Relaxed crystal structures

CmPS3 (R-3c), relaxed in r2SCAN+rVV10:
{"group": "R-3c", "cell": {"a": 6.643, "c": 15.402}, "sites": [["Cm", "6a", 0, 0, 0.25], ["P", "6b", 0, 0, 0], ["S", "18e", 0.416, 0, 0.25]]}

CmPS3 (P21/c), relaxed in r2SCAN+rVV10:
{"group": "P2_1/n", "cell": {"a": 6.925, "b": 8.292, "c": 7.922, "beta": 101.79}, "sites": [["Cm", "4e", 0.3077, 0.1542, 0.1402], ["P", "4e", 0.2194, 0.1798, 0.5876], ["S", "4e", 0.1898, -0.0061, 0.4048], ["S", "4e", 0.4035, 0.3285, 0.4644], ["S", "4e", 0.3994, 0.0916, 0.8145]]}

CmPS3 (Pna21), relaxed in r2SCAN+rVV10:
{"group": "Pna2_1", "cell": {"a": 7.217, "b": 6.403, "c": 9.234}, "sites": [["Cm", "4a", 0.3783, 0.044, 0], ["P", "4a", 0.4489, 0.5452, 0.2025], ["S", "4a", 0.5197, 0.6431, -0.0086], ["S", "4a", 0.3361, 0.8194, 0.3019], ["S", "4a", 0.2015, 0.3583, 0.1827]]}

CmPS3 (P-1), relaxed in r2SCAN+rVV10:
{"group": "P-1", "cell": {"a": 7.055, "b": 6.915, "c": 10.023, "alpha": 86.42, "beta": 79.07, "gamma": 89.73}, "sites": [["Cm", "2i", 0.2136, 0.0192, 0.1278], ["Cm", "2i", 0.7088, 0.4534, 0.1219], ["P", "2i", 0.707, 0.107, 0.4747], ["P", "2i", 0.393, 0.2085, 0.4809], ["S", "2i", 0.9901, 0.7423, 0.035], ["S", "2i", 0.4912, 0.752, 0.0375], ["S", "2i", 0.8291, 0.1324, 0.2745], ["S", "2i", 0.3477, 0.2953, 0.2935], ["S", "2i", 0.1634, 0.7878, 0.3885], ["S", "2i", 0.7147, 0.6198, 0.3763]]}

CmPS3 (P-1), relaxed in r2SCAN+rVV10:
{"group": "P-1", "cell": {"a": 7.193, "b": 6.758, "c": 10.082, "alpha": 86.51, "beta": 78.79, "gamma": 89.41}, "sites": [["Cm", "2i", 0.2164, 0.0175, 0.1217], ["Cm", "2i", 0.7151, 0.4575, 0.1301], ["P", "2i", 0.8748, 0.1046, 0.496], ["P", "2i", 0.3792, 0.1116, 0.4882], ["S", "2i", 0.9931, 0.7415, 0.0329], ["S", "2i", 0.4918, 0.7414, 0.0325], ["S", "2i", 0.9356, 0.2273, 0.3044], ["S", "2i", 0.4379, 0.1939, 0.2866], ["S", "2i", 0.1701, 0.7248, 0.3504], ["S", "2i", 0.6639, 0.6785, 0.3858]]}

CmPS3 (P212121), relaxed in r2SCAN+rVV10:
{"group": "P2_12_12_1", "cell": {"a": 7.352, "b": 4.216, "c": 13.391}, "sites": [["Cm", "4a", 0.0907, 0.7653, 0.5961], ["P", "4a", 0.133, 0.4087, 0.3239], ["S", "4a", 0.3064, 0.2786, 0.4485], ["S", "4a", 0.3288, 0.7067, 0.2448], ["S", "4a", 0.9749, 0.7468, 0.4001]]}

CmPS3 (I-42m), relaxed in r2SCAN+rVV10:
{"group": "I-42m", "cell": {"a": 9.014, "c": 11.357}, "sites": [["Cm", "8i", 0.1489, 0.1489, 0.358], ["P", "8f", 0.1812, 0, 0], ["S", "8i", 0.1487, 0.1487, 0.5957], ["S", "16j", 0.021, 0.2929, 0.8499]]}

CmPS3 (P21/c), relaxed in r2SCAN+rVV10:
{"group": "P2_1/n", "cell": {"a": 7.683, "b": 8.021, "c": 7.995, "beta": 114.65}, "sites": [["Cm", "4e", 0.3235, 0.1426, 0.1513], ["P", "4e", 0.3679, 0.1164, 0.6341], ["S", "4e", 0.1848, -0.0048, 0.3934], ["S", "4e", 0.4157, 0.3199, 0.487], ["S", "4e", 0.2224, 0.228, 0.7717]]}

CmPS3 (P-1), relaxed in r2SCAN+rVV10:
{"group": "P-1", "cell": {"a": 6.844, "b": 6.92, "c": 10.535, "alpha": 87.63, "beta": 81.86, "gamma": 90.53}, "sites": [["Cm", "2i", 0.2193, 0.0176, 0.1215], ["Cm", "2i", 0.7149, 0.4578, 0.1225], ["P", "2i", 0.564, 0.1357, 0.3757], ["P", "2i", 0.4718, 0.8175, 0.4071], ["S", "2i", 0.9907, 0.7418, 0.0281], ["S", "2i", 0.4935, 0.7548, 0.0339], ["S", "2i", 0.8468, 0.1763, 0.2983], ["S", "2i", 0.363, 0.291, 0.2953], ["S", "2i", 0.2044, 0.7845, 0.3589], ["S", "2i", 0.7056, 0.6538, 0.366]]}

CmPS3 (P-1), relaxed in r2SCAN+rVV10:
{"group": "P-1", "cell": {"a": 7.079, "b": 6.724, "c": 10.539, "alpha": 86.61, "beta": 78.31, "gamma": 91.06}, "sites": [["Cm", "2i", 0.2077, 0.0212, 0.1187], ["Cm", "2i", 0.7032, 0.4475, 0.1227], ["P", "2i", 0.3514, 0.0203, 0.4009], ["P", "2i", 0.6624, 0.9188, 0.3856], ["S", "2i", 0.9873, 0.7361, 0.0335], ["S", "2i", 0.4884, 0.7492, 0.0426], ["S", "2i", 0.8356, 0.1312, 0.2749], ["S", "2i", 0.3376, 0.2803, 0.2971], ["S", "2i", 0.1787, 0.8006, 0.3745], ["S", "2i", 0.6943, 0.6309, 0.3711]]}

CmPS3 (P21/c), relaxed in r2SCAN+rVV10:
{"group": "P2_1/n", "cell": {"a": 9.765, "b": 7.758, "c": 5.789, "beta": 86.75}, "sites": [["Cm", "4e", 0.2167, 0.3684, 0.9227], ["P", "4e", 0.054, 0.3667, 0.4794], ["S", "4e", 0.2486, 0.4695, 0.3854], ["S", "4e", -0.0462, 0.3041, 0.1757], ["S", "4e", 0.0902, 0.1276, 0.6466]]}

CmPS3 (P21/c), relaxed in r2SCAN+rVV10:
{"group": "P2_1/c", "cell": {"a": 7.076, "b": 6.705, "c": 20.807, "beta": 82.65}, "sites": [["Cm", "4e", 0.0178, 0.9813, 0.1892], ["Cm", "4e", 0.5136, 0.4063, 0.1899], ["P", "4e", 0.3021, 0.0132, 0.0493], ["P", "4e", 0.606, 0.907, 0.0574], ["S", "4e", 0.7579, 0.688, 0.2311], ["S", "4e", 0.2568, 0.701, 0.2304], ["S", "4e", 0.7247, 0.112, 0.1109], ["S", "4e", 0.2341, 0.2631, 0.1013], ["S", "4e", 0.1205, 0.7898, 0.0619], ["S", "4e", 0.6314, 0.6168, 0.0656]]}

CmPS3 (Pnma), relaxed in r2SCAN+rVV10:
{"group": "Pnma", "cell": {"a": 7.907, "b": 9.869, "c": 6.206}, "sites": [["Cm", "4b", 0, 0, 0.5], ["P", "4c", 0.0351, 0.25, 0.9804], ["S", "4c", 0.0966, 0.25, 0.3167], ["S", "8d", 0.1791, 0.0824, 0.8645]]}

CmPS3 (P21/m), relaxed in r2SCAN+rVV10:
{"group": "P2_1/m", "cell": {"a": 5.187, "b": 6.216, "c": 6.484, "beta": 103.54}, "sites": [["Cm", "2e", 0.1951, 0.25, 0.2751], ["P", "2e", 0.4158, 0.25, 0.8677], ["S", "2e", 0.8236, 0.25, 0.8699], ["S", "4f", 0.2908, 0.5106, 0.6645]]}

CmPS3 (P21/m), relaxed in r2SCAN:
{"group": "P2_1/m", "cell": {"a": 5.208, "b": 6.251, "c": 6.545, "beta": 103.7}, "sites": [["Cm", "2e", 0.1951, 0.25, 0.2754], ["P", "2e", 0.416, 0.25, 0.8667], ["S", "2e", 0.8231, 0.25, 0.8724], ["S", "4f", 0.2916, 0.5092, 0.6645]]}

CmPS3 (P21/m), relaxed in HSE06+D3:
{"group": "P2_1/m", "cell": {"a": 5.094, "b": 6.105, "c": 6.314, "beta": 103.31}, "sites": [["Cm", "2e", 0.1951, 0.25, 0.275], ["P", "2e", 0.4163, 0.25, 0.8723], ["S", "2e", 0.8246, 0.25, 0.8656], ["S", "4f", 0.2897, 0.5125, 0.6662]]}

CmPS3 (P-1), relaxed in HSE06+D3:
{"group": "P-1", "cell": {"a": 6.961, "b": 6.574, "c": 10.374, "alpha": 86.68, "beta": 78.07, "gamma": 90.93}, "sites": [["Cm", "2i", 0.2072, 0.0251, 0.1198], ["Cm", "2i", 0.7029, 0.445, 0.1237], ["P", "2i", 0.3522, 0.0187, 0.4005], ["P", "2i", 0.6643, 0.9185, 0.3859], ["S", "2i", 0.987, 0.7366, 0.0367], ["S", "2i", 0.4881, 0.7496, 0.0451], ["S", "2i", 0.8411, 0.14, 0.2823], ["S", "2i", 0.3349, 0.286, 0.2997], ["S", "2i", 0.1789, 0.7937, 0.3749], ["S", "2i", 0.7008, 0.6258, 0.3733]]}

CmPS3 (P21/c), relaxed in r2SCAN+rVV10:
{"group": "P2_1/c", "cell": {"a": 9.349, "b": 6.425, "c": 14.352, "beta": 104.11}, "sites": [["Cm", "4e", 0.0249, 0.1732, 0.3728], ["Cm", "4e", 0.4544, 0.7399, 0.3737], ["P", "4e", 0.2249, 0.2331, 0.1778], ["P", "4e", 0.2831, 0.6795, 0.0791], ["S", "4e", 0.0218, 0.2423, 0.5721], ["S", "4e", 0.1867, 0.5491, 0.7452], ["S", "4e", 0.1913, 0.0455, 0.781], ["S", "4e", 0.3182, 0.0451, 0.4783], ["S", "4e", 0.3218, 0.5424, 0.5143], ["S", "4e", 0.4771, 0.6385, 0.1873]]}

CmPS3 (P21/c), relaxed in r2SCAN+rVV10:
{"group": "P2_1/c", "cell": {"a": 6.55, "b": 6.278, "c": 10.278, "beta": 103.82}, "sites": [["Cm", "4e", 0.226, 0.2421, 0.152], ["P", "4e", 0.37, 0.7238, 0.4596], ["S", "4e", 0.145, 0.0142, 0.8831], ["S", "4e", 0.1936, 0.0031, 0.4109], ["S", "4e", 0.3744, 0.6985, 0.6651]]}
